Relaxed structures: Fm-3m SrF2(110) on P21/m TiS3(001)

3 cells of SrF2(110) on 4 of TiS3(001), with [1-1-2] along [010]; the film is strained by −0.2% and −3.8% in the plane and +1.8% along its normal. The learned potential PET-MAD placed the film on the substrate, for up to three pairs of terminations. DFT then relaxed up to 6 Å on each side of the interface, with the rest of the substrate held and the rest of the film rigid, and the same atoms of each slab alone.

The interface (54 F, 72 S, 27 Sr and 24 Ti atoms), relaxed in r2SCAN+rVV10:
177
Lattice="6.8057 0 0 0 9.9758 0 0 0 56" pbc="T T F"
S 0.845 1.92 6.637
S 4.248 1.92 6.637
S 0.856 4.876 6.633
S 4.258 4.876 6.633
S 0.845 6.908 6.637
S 4.248 6.908 6.637
S 0.856 9.864 6.633
S 4.258 9.864 6.633
Ti 2.552 0.905 8.133
Ti 5.955 0.905 8.133
Ti 2.552 5.892 8.133
Ti 5.955 5.892 8.133
S 2.553 3.399 9.033
S 5.955 3.399 9.033
S 2.553 8.387 9.033
S 5.955 8.387 9.033
S 0.852 0.9 9.896
S 4.254 0.9 9.896
S 0.852 5.888 9.896
S 4.254 5.888 9.896
Ti 0.851 3.394 10.792
Ti 4.253 3.394 10.792
Ti 0.851 8.382 10.792
Ti 4.253 8.382 10.792
S 2.552 2.369 12.281
S 5.955 2.369 12.281
S 2.552 4.398 12.308
S 5.955 4.398 12.308
S 2.552 7.357 12.281
S 5.955 7.357 12.281
S 2.552 9.386 12.308
S 5.955 9.386 12.308
S 0.851 1.03 15.343
S 4.253 1.03 15.343
S 0.851 6.018 15.343
S 4.253 6.018 15.343
S 0.851 3.06 15.37
S 4.253 3.06 15.37
S 0.851 8.047 15.37
S 4.253 8.047 15.37
Ti 2.552 2.034 16.859
Ti 5.955 2.034 16.859
Ti 2.552 7.022 16.859
Ti 5.955 7.022 16.859
S 2.552 4.532 17.756
S 5.955 4.532 17.756
S 2.552 9.519 17.756
S 5.955 9.519 17.756
S 0.851 2.034 18.632
S 4.253 2.034 18.632
S 0.851 7.022 18.632
S 4.253 7.022 18.632
Ti 0.851 4.531 19.529
Ti 4.253 4.531 19.529
Ti 0.851 9.519 19.529
Ti 4.253 9.519 19.529
S 2.552 0.547 21.045
S 5.955 0.547 21.045
S 2.552 3.506 21.018
S 5.955 3.506 21.018
S 2.552 5.535 21.045
S 5.955 5.535 21.045
S 2.552 8.494 21.018
S 5.955 8.494 21.018
S 0.851 2.167 24.079
S 4.253 2.167 24.079
S 0.851 4.196 24.107
S 4.253 4.196 24.107
S 0.851 7.155 24.079
S 4.253 7.155 24.079
S 0.851 9.184 24.107
S 4.253 9.184 24.107
Ti 2.552 3.171 25.595
Ti 5.955 3.171 25.595
Ti 2.552 8.159 25.595
Ti 5.955 8.159 25.595
S 2.551 0.684 26.495
S 5.954 0.673 26.488
S 2.555 5.675 26.489
S 5.955 5.661 26.492
S 0.852 3.17 27.365
S 4.253 3.173 27.366
S 0.849 8.158 27.366
S 4.256 8.159 27.367
Ti 0.841 0.673 28.264
Ti 4.262 0.682 28.265
Ti 0.862 5.662 28.262
Ti 4.25 5.677 28.263
S 5.967 1.724 29.725
S 2.555 4.622 29.735
S 5.971 6.71 29.73
S 2.55 9.601 29.711
S 2.545 1.67 29.796
S 5.948 4.676 29.774
S 2.551 6.656 29.812
S 5.94 9.673 29.824
F 0.963 4.736 32.716
F 0.97 9.624 32.727
F 5.484 1.385 32.77
F 3.262 2.966 32.768
F 5.509 6.271 32.776
F 3.222 8.059 32.778
Sr 3.232 0.516 32.898
Sr 5.512 3.831 32.894
Sr 0.962 7.18 32.864
Sr 6.64 0.513 34.773
F 2.124 1.357 34.846
F 6.622 3.003 34.845
Sr 2.104 3.85 34.762
F 2.067 6.332 34.829
Sr 4.368 7.167 34.775
F 6.667 8.009 34.833
F 4.398 4.68 34.852
F 4.346 9.655 34.856
Sr 3.236 0.52 36.921
F 5.537 1.358 36.886
F 3.205 3.006 36.883
Sr 5.506 3.843 36.92
F 1 4.683 36.883
F 5.475 6.331 36.888
Sr 0.967 7.168 36.915
F 3.264 8.005 36.888
F 0.937 9.653 36.886
Sr 6.639 0.518 38.969
F 2.13 1.358 38.968
F 6.612 3.004 38.968
Sr 2.102 3.843 38.969
F 4.399 4.684 38.968
F 2.075 6.329 38.968
Sr 4.37 7.168 38.969
F 6.667 8.009 38.968
F 4.343 9.654 38.968
Sr 3.236 0.518 41.047
F 5.533 1.358 41.046
F 3.209 3.004 41.047
Sr 5.504 3.843 41.047
F 0.996 4.684 41.046
F 5.477 6.329 41.047
Sr 0.967 7.168 41.047
F 3.264 8.009 41.046
F 0.94 9.654 41.047
Sr 6.639 0.518 43.126
F 2.13 1.358 43.125
F 6.612 3.004 43.125
Sr 2.102 3.843 43.126
F 4.399 4.684 43.125
F 2.075 6.329 43.125
Sr 4.37 7.168 43.126
F 6.667 8.009 43.125
F 4.343 9.654 43.125
Sr 3.237 0.518 45.185
F 5.54 1.353 45.215
F 3.208 3.005 45.215
Sr 5.506 3.843 45.185
F 1.003 4.679 45.215
F 5.476 6.331 45.215
Sr 0.968 7.169 45.185
F 3.272 8.004 45.215
F 0.939 9.656 45.215
Sr 6.639 0.516 47.336
F 2.13 1.355 47.261
F 6.613 3.005 47.259
Sr 2.102 3.842 47.336
F 4.399 4.68 47.261
F 2.076 6.331 47.259
Sr 4.37 7.167 47.336
F 6.667 8.005 47.261
F 4.345 9.656 47.259
Sr 3.237 0.515 49.219
Sr 5.506 3.841 49.219
Sr 0.969 7.166 49.219
F 5.489 1.405 49.347
F 3.262 2.949 49.346
F 0.952 4.73 49.347
F 5.53 6.274 49.346
F 3.221 8.056 49.347
F 0.993 9.599 49.346

The strained slab of Fm-3m SrF2(110) alone (54 F and 27 Sr atoms), relaxed in r2SCAN+rVV10:
81
Lattice="6.8057 0 0 0 9.9758 0 0 0 30.24" pbc="T T F"
F 5.49 1.405 6.819
F 3.262 2.949 6.822
F 0.953 4.73 6.82
F 5.531 6.274 6.822
F 3.222 8.056 6.819
F 0.994 9.6 6.823
Sr 3.239 0.516 6.951
Sr 5.507 3.84 6.951
Sr 0.97 7.166 6.95
Sr 6.641 0.515 8.83
Sr 2.102 3.843 8.828
Sr 4.371 7.167 8.827
F 2.131 1.355 8.908
F 6.615 3.004 8.909
F 4.399 4.679 8.907
F 2.079 6.33 8.908
F 6.668 8.004 8.907
F 4.347 9.655 8.908
Sr 3.236 0.517 10.984
F 5.538 1.355 10.956
F 3.207 3.006 10.955
Sr 5.505 3.843 10.984
F 1.001 4.68 10.955
F 5.476 6.33 10.955
Sr 0.968 7.167 10.984
F 3.269 8.006 10.955
F 0.938 9.656 10.954
Sr 6.638 0.518 13.043
F 2.13 1.359 13.042
F 6.611 3.004 13.042
Sr 2.101 3.843 13.043
F 4.398 4.684 13.042
F 2.074 6.329 13.042
Sr 4.37 7.169 13.043
F 6.667 8.009 13.042
F 4.343 9.655 13.042
Sr 3.236 0.518 15.121
F 5.533 1.359 15.12
F 3.209 3.004 15.121
Sr 5.504 3.843 15.121
F 0.996 4.684 15.12
F 5.477 6.329 15.121
Sr 0.967 7.169 15.121
F 3.264 8.009 15.12
F 0.94 9.655 15.121
Sr 6.638 0.518 17.2
F 2.13 1.359 17.199
F 6.611 3.004 17.199
Sr 2.101 3.843 17.2
F 4.398 4.684 17.199
F 2.074 6.329 17.199
Sr 4.37 7.169 17.2
F 6.667 8.009 17.199
F 4.343 9.655 17.199
Sr 3.237 0.518 19.259
F 5.54 1.354 19.289
F 3.208 3.006 19.289
Sr 5.505 3.844 19.259
F 1.003 4.679 19.289
F 5.476 6.331 19.289
Sr 0.968 7.169 19.259
F 3.271 8.004 19.289
F 0.939 9.656 19.289
F 2.13 1.355 21.335
F 6.613 3.006 21.333
F 4.399 4.68 21.335
F 2.076 6.331 21.333
F 6.667 8.006 21.335
F 4.344 9.656 21.333
Sr 6.638 0.516 21.41
Sr 2.101 3.842 21.41
Sr 4.37 7.167 21.41
Sr 3.237 0.516 23.293
Sr 5.505 3.841 23.293
Sr 0.968 7.166 23.293
F 5.489 1.405 23.421
F 3.262 2.949 23.42
F 0.952 4.731 23.421
F 5.53 6.274 23.42
F 3.221 8.056 23.421
F 0.993 9.599 23.42
